Relaxed surfaces of CdRa2O3 (Immm)

Miller indices refer to the conventional cell with roughly a = 3.9 Å, b = 4.4 Å, c = 14.2 Å. A slab's termination, or an adsorbate's site, needn't be the most stable one. Unless it was free, the lattice is the bulk crystal's, which may come from another functional.

A (001) slab (2 Cd, 6 O and 4 Ra atoms), relaxed in r2SCAN+rVV10 with the first 4 atoms held:
12
Lattice="3.8157 0 0 0 4.4716 0 0 0 27.3765" pbc="T T F"
Ra 1.908 2.236 12.272
O 0 0 12.369
O 1.908 2.236 15.008
Ra 0 0 15.105
O 0 0 8.013
Ra 1.908 2.236 8.045
O 0 2.236 10.132
Cd 0 0 10.171
O 1.908 0 17.244
Cd 1.908 2.236 17.206
Ra 0 0 19.331
O 1.908 2.236 19.364

A (105) slab (5 Cd, 15 O and 10 Ra atoms), relaxed in r2SCAN+rVV10 with the first 14 atoms held:
30
Lattice="4.4716 0 0 -2.2358 11.8604 0 0 0 28.5354" pbc="T T F"
Cd 0 5.307 12
O 2.236 5.307 12
O 0 0.929 12.495
Ra 2.236 8.094 12.562
Ra 0 11.312 13.707
O 0 6.617 13.773
Cd 0 2.239 14.268
O 2.236 2.239 14.268
Ra 2.236 5.025 14.829
O 2.236 9.72 14.762
O 0 3.548 16.041
Ra 0 8.243 15.974
O 0 11.03 16.535
Cd 2.236 11.03 16.535
Ra 2.236 5.956 9.468
O 2.235 8.942 9.521
Cd 0 8.922 9.708
Ra 2.236 11.541 10.236
O 0 3.75 10.358
O 0 6.964 10.514
O 0 10.587 11.161
Ra 2.236 2.667 11.447
Ra 2.236 1.81 17.088
O 2.236 5.751 17.375
O 2.236 9.373 18.022
O 0 0.727 18.178
Ra 0 4.797 18.3
Cd 2.236 7.416 18.827
O 0 7.396 19.015
Ra 0 10.382 19.068

A (110) slab (10 Cd, 30 O and 20 Ra atoms), relaxed in r2SCAN+rVV10 with the first 34 atoms held:
60
Lattice="5.8783 0 0 0 14.0959 0 0 0 30.4328" pbc="T T F"
Cd 3.402 0 12.314
Ra 0.462 2.107 12.314
O 3.402 2.204 12.314
O 0.462 4.844 12.314
Ra 3.402 4.941 12.314
Cd 0.462 7.048 12.314
Ra 3.402 9.155 12.314
O 0.462 9.252 12.314
O 3.402 11.892 12.314
Ra 0.462 11.989 12.314
O 5.102 0 13.765
O 2.163 7.048 13.765
Cd 0.925 0 15.216
Ra 3.864 2.107 15.216
O 0.925 2.204 15.216
O 3.864 4.844 15.216
Ra 0.925 4.941 15.216
Cd 3.864 7.048 15.216
Ra 0.925 9.155 15.216
O 3.864 9.252 15.216
O 0.925 11.892 15.216
Ra 3.864 11.989 15.216
O 2.625 0 16.668
O 5.565 7.048 16.668
Cd 4.326 0 18.119
Ra 1.387 2.107 18.119
O 4.326 2.204 18.119
O 1.387 4.844 18.119
Ra 4.326 4.941 18.119
Cd 1.387 7.048 18.119
Ra 4.326 9.155 18.119
O 1.387 9.252 18.119
O 4.326 11.892 18.119
Ra 1.387 11.989 18.119
O 1.088 7.048 8.524
Cd 0.059 0 9.443
O 5.732 2.033 9.448
Ra 0.087 4.943 9.429
Ra 0.087 9.153 9.429
O 5.732 12.063 9.448
Ra 3.031 2.176 9.466
Cd 2.925 7.048 9.462
Ra 3.031 11.92 9.466
O 2.896 4.616 9.707
O 2.896 9.48 9.707
O 1.811 0 10.797
O 4.617 7.048 10.798
O 0.172 0 19.634
O 2.977 7.048 19.635
O 1.892 2.432 20.725
O 1.892 11.664 20.725
Cd 1.864 0 20.971
Ra 4.701 2.105 21.004
Ra 1.757 4.872 20.967
O 4.935 5.015 20.985
Cd 4.73 7.048 20.99
O 4.935 9.081 20.985
Ra 1.757 9.224 20.967
Ra 4.701 11.991 21.004
O 3.701 0 21.909

A (101) slab (4 Cd, 12 O and 8 Ra atoms), relaxed in r2SCAN+rVV10 with the first 10 atoms held:
24
Lattice="4.4716 0 0 -2.2358 7.3016 0 0 0 29.5512" pbc="T T F"
O 2.236 3.18 12.358
O 0 5.308 12.934
Cd 2.236 5.308 12.934
O 0 0.134 13.51
Ra 0 2.775 14.225
Ra 0 6.843 15.326
O 2.236 2.183 16.041
O 0 4.311 16.617
Cd 2.236 4.311 16.617
O 2.236 6.438 17.193
Ra 2.236 1.576 8.07
O 2.236 3.999 8.906
Cd 2.236 6.177 9.117
O 0 1.181 9.373
O 0 6.452 9.436
Ra 0 3.843 10.459
Ra 2.236 0.538 11.702
Ra 0 1.779 17.849
Ra 0 5.775 19.092
O 0 3.166 20.116
O 2.236 1.135 20.178
Cd 2.236 3.442 20.435
O 2.236 5.619 20.645
Ra 0 0.741 21.481

A (001) slab (3 Cd, 9 O and 6 Ra atoms), relaxed in r2SCAN+rVV10 with the first 6 atoms held:
18
Lattice="3.8157 0 0 0 4.4716 0 0 0 34.4244" pbc="T T F"
O 1.908 2.236 15.008
Ra 0 0 15.105
O 1.908 0 17.212
Cd 1.908 2.236 17.212
Ra 0 0 19.32
O 1.908 2.236 19.416
O 0 0 8.027
Ra 1.908 2.236 8.056
O 0 2.236 10.141
Cd 0 0 10.186
Ra 1.908 2.236 12.276
O 0 0 12.387
O 0 0 22.037
Ra 1.908 2.236 22.148
Cd 0 0 24.239
O 0 2.236 24.284
O 0 0 26.398
Ra 1.908 2.236 26.368

A (110) slab (14 Cd, 42 O and 28 Ra atoms), relaxed in r2SCAN+rVV10 with the first 34 atoms held:
84
Lattice="5.8783 0 0 0 14.0959 0 0 0 36.2379" pbc="T T F"
Cd 0.925 0 15.216
Ra 3.864 2.107 15.216
O 0.925 2.204 15.216
O 3.864 4.844 15.216
Ra 0.925 4.941 15.216
Cd 3.864 7.048 15.216
Ra 0.925 9.155 15.216
O 3.864 9.252 15.216
O 0.925 11.892 15.216
Ra 3.864 11.989 15.216
O 2.625 0 16.668
O 5.565 7.048 16.668
Cd 4.326 0 18.119
Ra 1.387 2.107 18.119
O 4.326 2.204 18.119
O 1.387 4.844 18.119
Ra 4.326 4.941 18.119
Cd 1.387 7.048 18.119
Ra 4.326 9.155 18.119
O 1.387 9.252 18.119
O 4.326 11.892 18.119
Ra 1.387 11.989 18.119
O 0.149 0 19.57
O 3.088 7.048 19.57
Cd 1.849 0 21.022
Ra 4.789 2.107 21.022
O 1.849 2.204 21.022
O 4.789 4.844 21.022
Ra 1.849 4.941 21.022
Cd 4.789 7.048 21.022
Ra 1.849 9.155 21.022
O 4.789 9.252 21.022
O 1.849 11.892 21.022
Ra 4.789 11.989 21.022
O 1.065 7.048 8.514
Ra 0.073 4.933 9.411
Ra 0.073 9.163 9.411
Cd 0.073 0 9.468
O 5.764 2.033 9.453
Ra 3.044 2.168 9.485
Cd 2.895 7.048 9.452
Ra 3.044 11.928 9.485
O 5.764 12.063 9.453
O 2.862 4.606 9.726
O 2.862 9.489 9.726
O 4.577 7.048 10.779
O 1.784 0 10.884
O 3.454 2.226 12.231
O 3.454 11.87 12.231
Cd 3.46 0 12.296
Ra 0.494 2.139 12.326
O 0.409 4.87 12.288
Ra 3.4 4.974 12.322
Cd 0.444 7.048 12.277
Ra 3.4 9.122 12.322
O 0.409 9.226 12.288
Ra 0.494 11.957 12.326
O 5.108 0 13.759
O 2.09 7.048 13.835
O 3.624 0 22.403
O 0.605 7.048 22.479
Ra 2.313 2.074 23.916
O 5.304 2.178 23.95
Ra 5.22 4.909 23.911
Cd 2.253 7.048 23.942
Ra 5.22 9.187 23.911
O 5.304 11.918 23.95
Ra 2.313 12.022 23.916
Cd 5.269 0 23.96
O 2.26 4.822 24.007
O 2.26 9.274 24.007
O 3.929 7.048 25.354
O 1.137 0 25.459
O 2.851 2.441 26.512
O 2.851 11.654 26.512
Cd 2.818 0 26.786
Ra 5.641 2.115 26.827
Ra 2.67 4.88 26.753
O 5.827 5.015 26.785
Cd 5.64 7.048 26.77
O 5.827 9.081 26.785
Ra 2.67 9.216 26.753
Ra 5.641 11.981 26.827
O 4.648 0 27.724
